Relaxed structures: I41/a CaWO4(001) on I4/mmm CaO2(001)

2 cells of CaWO4(001) on 5 of CaO2(001), with [1-10] along [120]; the film is strained by −0.9% and −0.9% in the plane and +0.4% along its normal. The learned potential PET-MAD placed the film on the substrate, for up to three pairs of terminations. DFT then relaxed up to 6 Å on each side of the interface, with the rest of the substrate held and the rest of the film rigid, and the same atoms of each slab alone.

The interface (44 Ca, 116 O and 14 W atoms), relaxed in r2SCAN+rVV10:
174
Lattice="3.2731 6.5462 0 -6.5462 3.2731 0 0 0 53.76" pbc="T T F"
O -3.276 3.264 7.225
O -0.002 3.264 7.225
O -3.276 6.537 7.225
O -0.003 6.537 7.225
O -3.276 9.81 7.225
Ca -1.639 1.629 8.047
Ca -4.912 4.902 8.047
Ca -1.639 4.902 8.047
Ca 1.634 4.902 8.047
Ca -1.639 8.175 8.047
O -3.273 3.267 8.734
O 0 3.267 8.734
O -3.273 6.54 8.734
O 0 6.54 8.734
O -3.273 9.813 8.734
O -1.651 1.641 10.587
O -4.924 4.914 10.587
O -1.651 4.914 10.587
O 1.622 4.914 10.587
O -1.651 8.188 10.587
Ca -3.283 3.274 11.349
Ca -0.01 3.274 11.349
Ca -3.283 6.547 11.349
Ca -0.01 6.547 11.349
Ca 3.264 6.547 11.349
O -1.637 1.637 12.085
O -4.91 4.91 12.085
O -1.637 4.91 12.085
O 1.637 4.91 12.085
O -1.637 8.183 12.085
O 0 0 13.898
O -3.273 3.273 13.898
O 0 3.273 13.898
O -3.273 6.546 13.898
O 0 6.546 13.898
Ca -1.637 1.637 14.65
Ca -4.91 4.91 14.65
Ca -1.637 4.91 14.65
Ca 1.637 4.91 14.65
Ca -1.637 8.183 14.65
O 0 0 15.401
O -3.273 3.273 15.401
O 0 3.273 15.401
O -3.273 6.546 15.401
O 0 6.546 15.401
O -1.637 1.637 17.215
O -4.91 4.91 17.215
O -1.637 4.91 17.215
O 1.637 4.91 17.215
O -1.637 8.183 17.215
Ca 0 0 17.967
Ca -3.273 3.273 17.967
Ca 0 3.273 17.967
Ca -3.273 6.546 17.967
Ca 0 6.546 17.967
O -1.637 1.637 18.718
O -4.91 4.91 18.718
O -1.637 4.91 18.718
O 1.637 4.91 18.718
O -1.637 8.183 18.718
O 0 0 20.532
O -3.273 3.273 20.532
O 0 3.273 20.532
O -3.273 6.546 20.532
O 0 6.546 20.532
Ca -1.635 1.611 21.126
Ca -1.619 8.203 21.107
Ca -1.628 4.897 21.322
Ca -4.894 4.848 21.428
Ca 1.641 4.948 21.381
O -3.231 3.199 22.028
O -0.017 3.206 22.017
O -3.206 6.629 22.021
O -0.031 6.574 22.035
O -3.263 9.805 22.031
O -1.921 4.586 23.843
O -4.974 5.037 23.807
O 1.426 5.158 23.846
Ca 0.056 3.373 24.341
Ca -3.247 6.481 24.323
O -1.581 8.196 24.709
O -1.471 1.642 24.877
O -1.535 4.977 25.237
Ca 0.13 6.568 25.242
Ca -3.15 3.266 25.283
O 1.763 4.792 25.258
O -4.799 4.953 25.279
Ca -6.438 3.264 25.59
O -1.479 8.22 26.214
O -1.61 1.466 26.362
O -0.241 5.924 27.548
O -2.802 3.77 27.589
O -5.553 4.45 27.683
O 2.523 5.211 27.675
Ca -0.886 2.436 28.434
Ca -2.151 7.237 28.398
W -4.146 4.098 28.689
W 1.1 5.582 28.653
O -4.415 2.499 29.511
O 0.541 4.082 29.481
O -3.588 5.611 29.501
O 1.369 7.163 29.505
O 0.596 1.34 30.368
O -1.966 3.422 30.364
O -1.089 6.26 30.355
O -3.632 8.335 30.375
Ca 0.113 8.109 31.336
W -1.526 4.845 31.354
Ca -4.797 6.482 31.35
W -3.157 9.747 31.363
O -4.989 2.785 32.334
O -0.074 4.447 32.319
O -2.972 5.244 32.328
O 1.948 6.897 32.333
O 0.729 1.969 33.188
O -2.137 2.805 33.186
O -0.907 6.879 33.188
O -3.773 7.715 33.186
W -0.705 2.387 34.174
Ca -3.979 4.025 34.174
Ca 0.93 5.661 34.174
W -2.342 7.296 34.174
O -1.13 0.955 35.162
O -0.293 3.825 35.156
O -2.767 5.865 35.162
O -1.93 8.734 35.156
O -2.749 3.004 36.017
O 2.161 4.641 36.017
O -5.223 5.048 36.011
O -0.313 6.685 36.011
Ca -1.524 4.843 37
W -4.796 6.478 37.001
W 0.113 8.114 37.001
Ca -3.161 9.752 37
O -1.723 1.153 37.985
O 0.316 3.623 37.988
O -3.36 6.062 37.985
O -1.321 8.532 37.988
O -2.544 3.606 38.842
O -5.41 4.442 38.84
O 2.366 5.243 38.842
O -0.5 6.079 38.84
Ca -0.706 2.388 39.828
W -3.978 4.023 39.828
W 0.932 5.66 39.828
Ca -2.343 7.298 39.828
O -4.403 2.592 40.816
O 0.506 4.229 40.816
O -3.566 5.461 40.81
O 1.343 7.098 40.81
O 0.498 1.387 41.699
O -1.919 3.391 41.697
O -1.139 6.297 41.699
O -3.555 8.301 41.697
W -1.523 4.842 42.662
Ca -4.797 6.48 42.695
Ca 0.112 8.116 42.695
W -3.16 9.752 42.662
O -4.989 2.791 43.63
O -0.079 4.428 43.63
O -2.969 5.257 43.628
O 1.941 6.893 43.628
O 0.803 1.949 44.562
O -2.213 2.824 44.567
O -0.834 6.859 44.562
O -3.85 7.734 44.567
Ca -3.979 4.023 45.449
Ca 0.931 5.66 45.449
W -0.705 2.385 45.471
W -2.341 7.294 45.471
O -1.168 0.995 46.454
O -0.236 3.768 46.458
O -2.804 5.905 46.454
O -1.873 8.677 46.458

The strained slab of I41/a CaWO4(001) alone (14 Ca, 56 O and 14 W atoms), relaxed in r2SCAN+rVV10:
84
Lattice="3.2731 6.5462 0 -6.5462 3.2731 0 0 0 32" pbc="T T F"
O -2.604 3.557 6.566
O -5.343 4.49 6.566
O 2.306 5.194 6.566
O -0.433 6.126 6.566
Ca -0.699 2.387 7.566
W -3.973 4.024 7.571
W 0.937 5.66 7.571
Ca -2.336 7.297 7.566
O -4.425 2.515 8.474
O 0.485 4.151 8.474
O -3.52 5.532 8.473
O 1.39 7.169 8.473
O 0.551 1.377 9.37
O -1.948 3.396 9.37
O -1.086 6.286 9.37
O -3.584 8.306 9.37
W -1.514 4.84 10.338
Ca -4.788 6.477 10.328
Ca 0.122 8.113 10.328
W -3.151 9.75 10.338
O -4.978 2.807 11.311
O -0.068 4.444 11.311
O -2.958 5.237 11.314
O 1.951 6.873 11.314
O 0.738 1.966 12.187
O -2.128 2.802 12.185
O -0.898 6.876 12.187
O -3.764 7.712 12.185
W -0.696 2.384 13.174
Ca -3.97 4.021 13.173
Ca 0.939 5.658 13.173
W -2.333 7.293 13.174
O -1.121 0.952 14.162
O -0.285 3.821 14.156
O -2.758 5.862 14.162
O -1.921 8.731 14.156
O -2.74 3.001 15.016
O 2.169 4.638 15.016
O -5.214 5.045 15.011
O -0.304 6.682 15.011
Ca -1.516 4.84 16
W -4.787 6.474 16.001
W 0.122 8.111 16.001
Ca -3.152 9.749 16
O -1.714 1.149 16.985
O 0.325 3.619 16.988
O -3.351 6.059 16.985
O -1.312 8.529 16.988
O -2.535 3.603 17.841
O -5.401 4.439 17.839
O 2.375 5.239 17.841
O -0.491 6.075 17.839
Ca -0.697 2.385 18.827
W -3.969 4.02 18.827
W 0.94 5.657 18.827
Ca -2.334 7.295 18.827
O -4.394 2.589 19.816
O 0.515 4.225 19.816
O -3.558 5.458 19.81
O 1.352 7.094 19.81
O 0.507 1.384 20.699
O -1.91 3.388 20.697
O -1.13 6.293 20.699
O -3.546 8.298 20.697
W -1.515 4.839 21.662
Ca -4.789 6.477 21.695
Ca 0.121 8.113 21.695
W -3.151 9.749 21.662
O -4.98 2.788 22.63
O -0.07 4.425 22.63
O -2.96 5.254 22.628
O 1.95 6.89 22.628
O 0.811 1.946 23.562
O -2.204 2.821 23.567
O -0.825 6.856 23.562
O -3.841 7.731 23.567
Ca -3.97 4.02 24.448
Ca 0.939 5.657 24.448
W -0.696 2.381 24.47
W -2.332 7.291 24.47
O -1.159 0.992 25.453
O -0.227 3.764 25.457
O -2.796 5.902 25.453
O -1.864 8.674 25.457
